Relaxed surfaces of RaScBO3F2 (P-62c)

Miller indices refer to the conventional cell with roughly a = 5.2 Å, c = 9.8 Å. A slab's termination, or an adsorbate's site, needn't be the most stable one. Unless it was free, the lattice is the bulk crystal's, which may come from another functional.

A (0001) slab (8 B, 16 F, 24 O, 8 Ra and 8 Sc atoms), relaxed in r2SCAN with the first 38 atoms held:
64
Lattice="5.0457 0 0 0 8.7395 0 0 0 35.8067" pbc="T T F"
F 2.523 1.457 12.471
F 0 5.826 12.471
Ra 0 0 12.932
Ra 2.523 4.37 12.932
F 0 2.913 13.392
F 2.523 7.283 13.392
O 1.661 0.384 15.418
O 3.882 1.246 15.418
B 2.523 1.457 15.418
O 2.025 2.739 15.418
Sc 0 2.913 15.418
O 4.184 4.754 15.418
O 1.36 5.616 15.418
B 0 5.826 15.418
O 4.548 7.109 15.418
Sc 2.523 7.283 15.418
F 0 2.913 17.443
F 2.523 7.283 17.443
Ra 0 0 17.903
Ra 2.523 4.37 17.903
F 2.523 1.457 18.364
F 0 5.826 18.364
Sc 2.523 1.457 20.389
O 4.548 1.631 20.389
B 0 2.913 20.389
O 1.36 3.123 20.389
O 4.184 3.986 20.389
Sc 0 5.826 20.389
O 2.025 6 20.389
B 2.523 7.283 20.389
O 3.882 7.493 20.389
O 1.661 8.355 20.389
F 2.523 1.457 22.415
F 0 5.826 22.415
Ra 0 0 22.875
Ra 2.523 4.37 22.875
F 0 2.913 23.336
F 2.523 7.283 23.336
F 2.561 1.43 8.406
F 0.127 5.937 8.45
Ra 0.117 8.582 8.453
Sc 2.592 1.792 10.428
Sc 0.085 5.523 10.422
O 2.032 8.546 10.374
O 4.67 1.506 10.452
B 4.963 2.849 10.546
B 2.668 7.325 10.517
O 4.05 7.288 10.473
O 1.185 3.337 10.554
O 3.906 3.717 10.571
O 1.956 6.172 10.618
O 1.383 0.653 25.236
O 4.479 6.937 25.189
O 3.708 1.033 25.252
B 2.44 1.52 25.261
B 0.145 5.784 25.289
O 1.528 5.821 25.334
Sc 0.07 2.578 25.379
O 2.147 2.863 25.355
O 4.555 4.563 25.433
Sc 2.608 7.586 25.385
F 0.038 2.939 27.401
Ra 2.64 4.527 27.354
F 2.65 7.172 27.356

A (0001) slab (4 B, 8 F, 12 O, 4 Ra and 4 Sc atoms), relaxed in r2SCAN with the first 16 atoms held:
32
Lattice="5.0457 0 0 -2.5229 4.3697 0 0 0 33.7814" pbc="T T F"
F 2.523 1.457 12.932
Ra 0 0 13.392
F 0 2.913 13.853
O 1.661 0.384 15.878
O 3.882 1.246 15.878
B 2.523 1.457 15.878
O 2.025 2.739 15.878
Sc 0 2.913 15.878
F 0 2.913 17.903
Ra 0 0 18.364
F 2.523 1.457 18.824
Sc 2.523 1.457 20.85
O -0.498 1.631 20.85
B 0 2.913 20.85
O 1.36 3.123 20.85
O -0.862 3.986 20.85
F 0 2.913 7.998
Ra 0 0 8.493
F 2.523 1.457 8.891
Sc 2.523 1.457 10.904
O -0.492 1.627 10.899
B 0 2.913 10.881
O 1.36 3.13 10.899
O -0.868 3.983 10.899
F 2.523 1.457 22.876
Ra 0 0 23.343
F 0 2.913 23.73
Sc 0 2.913 25.712
O 1.726 0.339 25.799
O 3.889 1.326 25.799
B 2.523 1.457 25.804
O 1.953 2.705 25.799

A (10-12) slab (8 B, 16 F, 24 O, 8 Ra and 8 Sc atoms), relaxed in r2SCAN with the first 28 atoms held:
64
Lattice="5.0457 0 0 0 13.2381 0 0 0 29.5347" pbc="T T F"
F 0 2.157 12.336
O 3.882 4.779 12.421
B 2.523 4.64 12.579
Sc 0 11.259 12.579
O 2.025 11.144 12.71
Ra 2.523 0.85 13.126
Ra 0 7.469 13.126
O 2.025 3.793 13.543
Sc 0 3.678 13.673
B 2.523 10.297 13.673
O 3.882 10.159 13.831
F 0 12.78 13.916
F 2.523 6.853 14.524
O 1.661 9.589 14.479
F 0 5.2 15.01
O 4.184 2.463 15.056
F 2.523 12.51 15.618
O 1.36 1.894 15.704
B 0 1.755 15.861
Sc 2.523 8.374 15.861
O 4.548 8.259 15.992
Ra 2.523 4.584 16.408
Ra 0 11.203 16.408
O 4.548 0.908 16.825
Sc 2.523 0.793 16.955
B 0 7.413 16.955
O 1.36 7.274 17.113
F 2.523 9.895 17.198
F 2.561 12.419 8.204
O 3.661 8.065 9.002
F 2.36 4.944 9.067
O 1.027 7.832 9.246
O 4.838 0.896 9.44
B 4.784 7.477 9.483
Sc 2.848 0.435 9.618
Ra 2.319 10.087 9.77
Ra 5.024 3.835 9.985
Sc 2.453 6.645 10.151
F 2.478 2.263 10.284
O 4.526 6.413 10.349
B 0.107 0.026 10.44
O 1.358 12.91 10.82
O 4.071 12.643 11.084
F 4.917 9.885 11.162
O 1.684 5.327 11.749
F 2.461 8.059 11.708
F 4.984 3.993 17.827
O 4.207 6.725 17.785
F 2.394 2.167 18.372
O 1.548 12.648 18.45
O 3.881 12.38 18.714
B 2.63 12.027 19.095
O 2.003 5.639 19.185
F 5.001 9.79 19.251
Sc 4.975 5.408 19.383
Ra 2.501 8.218 19.549
Ra 4.842 1.966 19.765
Sc 0.325 11.617 19.916
B 2.261 4.575 20.052
O 2.315 11.156 20.095
O 3.55 4.221 20.289
O 1.138 3.988 20.533
F 4.883 7.108 20.467
F 0.038 12.871 21.33

A (11-24) slab (12 B, 24 F, 36 O, 12 Ra and 12 Sc atoms), relaxed in r2SCAN with the first 36 atoms held:
96
Lattice="8.7395 0 0 0 14.1671 0 0 0 27.6588" pbc="T T F"
O 7.493 6.063 12.128
O 1.246 13.146 12.128
O 3.986 5.848 12.339
O 4.754 12.932 12.339
F 7.283 1.369 12.616
O 1.631 5.589 12.595
F 1.457 8.453 12.616
O 7.109 12.672 12.595
Ra 4.37 1.692 12.944
B 2.913 5.234 12.944
Sc 5.826 5.234 12.944
Ra 4.37 8.776 12.944
Sc 2.913 12.318 12.944
B 5.826 12.318 12.944
F 1.457 2.016 13.272
F 7.283 9.099 13.272
O 3.123 4.266 13.898
O 5.616 11.349 13.898
O 8.355 4.051 14.11
O 0.384 11.134 14.11
O 6 3.792 14.365
F 5.826 6.656 14.387
O 2.739 10.875 14.365
F 2.913 13.739 14.387
Sc 1.457 3.437 14.715
B 7.283 3.437 14.715
Ra 0 6.979 14.715
B 1.457 10.521 14.715
Sc 7.283 10.521 14.715
Ra 0 14.062 14.715
F 5.826 0.218 15.043
F 2.913 7.302 15.043
O 7.493 2.469 15.669
O 1.246 9.552 15.669
O 3.986 2.254 15.881
O 4.754 9.337 15.881
F 5.442 7.06 8.044
F 3.297 14.143 8.044
O 4.998 2.588 8.816
O 3.742 9.671 8.816
Sc 3.47 1.338 9.398
Sc 5.269 8.421 9.398
B 5.914 1.846 9.515
B 2.825 8.93 9.515
Ra 4.206 5.111 9.563
Ra 4.533 12.194 9.563
O 7.227 1.963 9.705
O 1.513 9.046 9.705
F 1.506 5.644 9.782
F 7.233 12.728 9.782
O 5.318 0.744 10.209
F 2.624 2.959 10.243
O 3.422 7.827 10.209
F 6.115 10.042 10.243
O 0.548 0.688 10.636
O 8.191 7.772 10.636
O 2.862 0.163 10.918
O 5.878 7.246 10.918
Sc 7.37 0.185 10.961
Sc 1.37 7.268 10.961
Ra 0.077 3.531 11.231
B 7.208 7.05 11.218
Ra 8.662 10.615 11.231
B 1.532 14.133 11.218
F 5.719 3.813 11.492
F 3.021 10.897 11.492
F 1.45 4.804 16.18
F 7.289 11.888 16.18
O 1.634 1.931 16.255
O 7.105 9.015 16.255
B 2.982 1.585 16.507
Ra 4.439 5.179 16.458
B 5.758 8.669 16.507
Ra 4.301 12.263 16.458
Sc 5.926 1.472 16.674
Sc 2.814 8.556 16.674
F 7.313 5.724 16.836
F 1.426 12.808 16.836
O 3.184 0.579 17.41
O 8.034 0.9 17.433
O 5.556 7.663 17.41
O 0.706 7.984 17.433
F 5.892 3.104 17.88
O 2.653 6.865 17.941
F 2.847 10.188 17.88
O 6.086 13.949 17.941
Sc 1.187 0.361 18.004
Sc 7.552 7.445 18.004
Ra 8.577 3.652 18.14
Ra 0.163 10.736 18.14
B 1.309 6.93 18.16
B 7.43 14.013 18.16
O 0.396 6.192 18.857
O 8.343 13.276 18.857
F 1.268 1.746 19.364
F 7.471 8.829 19.364

A (10-10) slab (6 B, 12 F, 18 O, 6 Ra and 6 Sc atoms), relaxed in r2SCAN with the first 20 atoms held:
48
Lattice="5.0457 0 0 0 9.9433 0 0 0 29.0292" pbc="T T F"
O 4.184 2.486 11.946
Ra 2.523 0 12.33
Ra 2.523 4.972 12.33
O 4.184 7.458 12.714
O 1.36 7.458 13.576
F 0 0.461 13.786
Sc 0 2.486 13.786
F 0 4.511 13.786
B 0 7.458 13.786
O 2.025 2.486 13.96
O 4.548 7.458 15.069
B 2.523 2.486 15.243
F 2.523 5.432 15.243
Sc 2.523 7.458 15.243
F 2.523 9.483 15.243
O 3.882 2.486 15.453
O 1.661 2.486 16.315
Ra 0 0 16.699
Ra 0 4.972 16.699
O 1.661 7.458 17.084
F 1.797 2.979 7.586
Ra 4.934 5.053 8.143
O 2.321 5.789 8.777
O 4.036 7.366 9.238
Sc 2.361 2.201 9.266
F 2.463 0.339 9.505
B 2.755 6.872 9.479
O 4.2 2.851 9.594
O 2.043 7.396 10.552
O 1.221 2.746 10.785
B 4.885 2.685 10.79
F 5.001 5.455 10.937
Sc 0.073 7.564 10.878
F 0.052 9.54 11.112
F 2.575 4.569 17.917
F 2.478 0.483 18.092
Sc 2.595 2.592 18.151
B 2.363 7.657 18.239
O 3.744 7.718 18.244
O 4.566 2.424 18.477
O 1.677 7.822 19.435
F 4.986 5.311 19.525
B 0.232 1.9 19.551
O 1.513 2.394 19.792
Sc 4.884 7.172 19.763
O 4.844 0.817 20.252
Ra 2.411 0.081 20.887
F 4.32 7.951 21.443
